Relaxed crystal structures

Li3Te2 (P6/mmm), relaxed in r2SCAN:
{"group": "P6/mmm", "cell": {"a": 8.901, "c": 3.374}, "sites": [["Li", "6l", 0.1964, 0.3928, 0], ["Te", "1b", 0, 0, 0.5], ["Te", "3g", 0.5, 0, 0.5]]}

Li3Te2 (P-3m1), relaxed in r2SCAN:
{"group": "P-3m1", "cell": {"a": 4.675, "c": 13.713}, "sites": [["Te", "2c", 0, 0, 0.1002], ["Te", "2d", "1/3", "2/3", 0.3623], ["Li", "2d", "1/3", "2/3", 0.1381], ["Li", "2c", 0, 0, 0.3094], ["Li", "2d", "1/3", "2/3", 0.5678]]}

Li3Te2 (C2/m), relaxed in r2SCAN:
{"group": "C2/m", "cell": {"a": 8.092, "b": 4.753, "c": 13.176, "beta": 90.62}, "sites": [["Te", "4i", 0.9204, 0, 0.0922], ["Te", "4i", 0.3329, 0, 0.357], ["Li", "4i", 0.2678, 0, 0.1212], ["Li", "4i", 1.0035, 0, 0.3015], ["Li", "4i", 0.6688, 0, 0.4294]]}

Li3Te2 (P4/nmm), relaxed in r2SCAN:
{"group": "P4/nmm", "origin": 1, "cell": {"a": 4.687, "c": 10.781}, "sites": [["Li", "2b", 0, 0, 0.5], ["Li", "4f", 0, 0, 0.1915], ["Te", "2c", 0, 0.5, 0.3511], ["Te", "2c", 0, 0.5, 0.9834]]}

Li3Te2 (P-1), relaxed in r2SCAN:
{"group": "P-1", "cell": {"a": 4.61, "b": 9.669, "c": 6.399, "alpha": 62.89, "beta": 95.42, "gamma": 84.06}, "sites": [["Te", "2i", 0.0993, 0.104, 0.0863], ["Te", "2i", 0.303, 0.3659, 0.345], ["Li", "2i", 0.6593, 0.9334, 0.2959], ["Li", "2i", 0.7717, 0.3676, 0.1007], ["Li", "2i", 0.835, 0.3575, 0.6133]]}

Li3Te2 (C2), relaxed in r2SCAN:
{"group": "C2", "cell": {"a": 8.011, "b": 4.607, "c": 106.02, "beta": 89.74}, "sites": [["Te", "2a", 0, 0.347, 0], ["Te", "4c", 0.1254, 0.9648, 0.0186], ["Te", "4c", 0.8677, 0.9726, 0.037], ["Te", "4c", 0.9769, 0.3694, 0.0553], ["Te", "4c", 0.0136, 0.0069, 0.0764], ["Te", "4c", 0.3589, 0.1162, 0.1103], ["Te", "4c", 0.6896, 0.112, 0.1458], ["Te", "4c", 0.0204, 0.112, 0.1812], ["Te", "4c", 0.3512, 0.1118, 0.2166], ["Te", "4c", 0.6821, 0.1116, 0.252], ["Te", "4c", 0.0131, 0.1114, 0.2875], ["Te", "4c", 0.3441, 0.1112, 0.3229], ["Te", "4c", 0.6752, 0.1111, 0.3583], ["Te", "4c", 0.0063, 0.111, 0.3937], ["Te", "4c", 0.3375, 0.1109, 0.4292], ["Te", "4c", 0.6688, 0.1108, 0.4646], ["Te", "2b", 0, 0.1108, 0.5], ["Li", "4c", 0.0253, 0.1226, 0.1024], ["Li", "4c", 0.3571, 0.1117, 0.1369], ["Li", "4c", 0.6879, 0.1121, 0.1724], ["Li", "4c", 0.0187, 0.1118, 0.2078], ["Li", "4c", 0.3496, 0.1116, 0.2432], ["Li", "4c", 0.6805, 0.1114, 0.2786], ["Li", "4c", 0.0115, 0.1113, 0.3141], ["Li", "4c", 0.3426, 0.1111, 0.3495], ["Li", "4c", 0.6738, 0.111, 0.3849], ["Li", "4c", 0.005, 0.1109, 0.4203], ["Li", "4c", 0.3362, 0.1108, 0.4557], ["Li", "4c", 0.6674, 0.1108, 0.4912], ["Li", "4c", 0.3372, 0.0164, 0.0827], ["Li", "4c", 0.6913, 0.116, 0.1192], ["Li", "4c", 0.0221, 0.112, 0.1546], ["Li", "4c", 0.3529, 0.112, 0.19], ["Li", "4c", 0.6837, 0.1118, 0.2255], ["Li", "4c", 0.0146, 0.1116, 0.2609], ["Li", "4c", 0.3456, 0.1114, 0.2963], ["Li", "4c", 0.6767, 0.1112, 0.3317], ["Li", "4c", 0.0078, 0.1111, 0.3671], ["Li", "4c", 0.3389, 0.1109, 0.4026], ["Li", "4c", 0.6701, 0.1109, 0.438], ["Li", "4c", 0.0014, 0.1108, 0.4734]]}

Li3Te2 (P-3m1), relaxed in r2SCAN:
{"group": "P-3m1", "cell": {"a": 4.593, "c": 106.025}, "sites": [["Te", "2d", "1/3", "2/3", 0.0078], ["Te", "2c", 0, 0, 0.026], ["Te", "2d", "2/3", "1/3", 0.0423], ["Te", "2d", "1/3", "2/3", 0.0569], ["Te", "2d", "2/3", "1/3", 0.0915], ["Te", "2c", 0, 0, 0.1273], ["Te", "2d", "1/3", "2/3", 0.1627], ["Te", "2d", "2/3", "1/3", 0.1982], ["Te", "2c", 0, 0, 0.2337], ["Te", "2d", "1/3", "2/3", 0.2692], ["Te", "2d", "2/3", "1/3", 0.3047], ["Te", "2c", 0, 0, 0.3402], ["Te", "2d", "1/3", "2/3", 0.3757], ["Te", "2d", "2/3", "1/3", 0.4112], ["Te", "2c", 0, 0, 0.4467], ["Te", "2d", "1/3", "2/3", 0.4822], ["Li", "2d", "1/3", "2/3", 0.0845], ["Li", "2d", "2/3", "1/3", 0.1182], ["Li", "2c", 0, 0, 0.1538], ["Li", "2d", "1/3", "2/3", 0.1893], ["Li", "2d", "2/3", "1/3", 0.2248], ["Li", "2c", 0, 0, 0.2603], ["Li", "2d", "1/3", "2/3", 0.2958], ["Li", "2d", "2/3", "1/3", 0.3313], ["Li", "2c", 0, 0, 0.3668], ["Li", "2d", "1/3", "2/3", 0.4023], ["Li", "2d", "2/3", "1/3", 0.4378], ["Li", "2c", 0, 0, 0.4733], ["Li", "2d", "1/3", "2/3", 0.5089], ["Li", "2c", 0, 0, 0.1007], ["Li", "2d", "1/3", "2/3", 0.1361], ["Li", "2d", "2/3", "1/3", 0.1716], ["Li", "2c", 0, 0, 0.2071], ["Li", "2d", "1/3", "2/3", 0.2426], ["Li", "2d", "2/3", "1/3", 0.2781], ["Li", "2c", 0, 0, 0.3136], ["Li", "2d", "1/3", "2/3", 0.3491], ["Li", "2d", "2/3", "1/3", 0.3846], ["Li", "2c", 0, 0, 0.4201], ["Li", "2d", "1/3", "2/3", 0.4556]]}

Li3Te2 (C2/m), relaxed in r2SCAN:
{"group": "C2/m", "cell": {"a": 6.388, "b": 7.051, "c": 11.708, "beta": 104.06}, "sites": [["Te", "4i", 0.1592, 0, 0.1045], ["Te", "4i", 0.6896, 0, 0.3595], ["Li", "8j", 0.4169, 0.2847, 0.2191], ["Li", "4h", 0, 0.2529, 0.5]]}

Li3Te2 (C2), relaxed in r2SCAN:
{"group": "C2", "cell": {"a": 8.138, "b": 4.607, "c": 26.378, "beta": 89.41}, "sites": [["Te", "2a", 0, 0.255, 0], ["Te", "4c", -0.0243, 0.8786, 0.0829], ["Te", "4c", 0.3457, 0.013, 0.2155], ["Te", "4c", 0.6726, 0.0087, 0.358], ["Te", "2b", 0, 0.009, 0.5], ["Li", "4c", 0.297, 0.8787, 0.1052], ["Li", "4c", 0.0151, 0.0212, 0.1849], ["Li", "4c", 0.6769, 0.0129, 0.2514], ["Li", "4c", 0.3415, 0.0083, 0.3226], ["Li", "4c", 0.0036, 0.0087, 0.3932], ["Li", "4c", 0.669, 0.009, 0.4648]]}

Li3Te2 (C2), relaxed in r2SCAN:
{"group": "C2", "cell": {"a": 8.005, "b": 4.633, "c": 53.008, "beta": 90.04}, "sites": [["Li", "4c", 0.0003, 0.0027, 0.0532], ["Li", "4c", 0.0029, 0.9973, 0.6304], ["Li", "4c", 0.0015, 0.0026, 0.1592], ["Li", "4c", 0.0022, 0.0024, 0.2655], ["Li", "4c", 0.166, 0.5001, 0.6638], ["Li", "4c", 0.1646, 0.5024, 0.7701], ["Li", "4c", 0.1657, 0.5026, 0.876], ["Li", "4c", 0.1664, 0.5028, 0.9824], ["Li", "4c", 0.1675, 0.5027, 0.0884], ["Li", "4c", 0.1682, 0.5025, 0.1947], ["Li", "4c", 0.1696, 0.5026, 0.3008], ["Li", "4c", 0.2088, 0.6021, 0.4092], ["Te", "2a", 0, 0.0028, 0], ["Te", "2b", 0, 0.3284, 0.5], ["Te", "4c", 0.0018, 0.0025, 0.2123], ["Te", "4c", 0.0508, 0.0941, 0.4212], ["Te", "4c", 0.1452, 0.964, 0.5364], ["Te", "4c", 0.1642, 0.5024, 0.7169], ["Te", "4c", 0.1661, 0.5027, 0.9292], ["Te", "4c", 0.1679, 0.5026, 0.1416], ["Te", "4c", 0.1676, 0.4998, 0.3541]]}
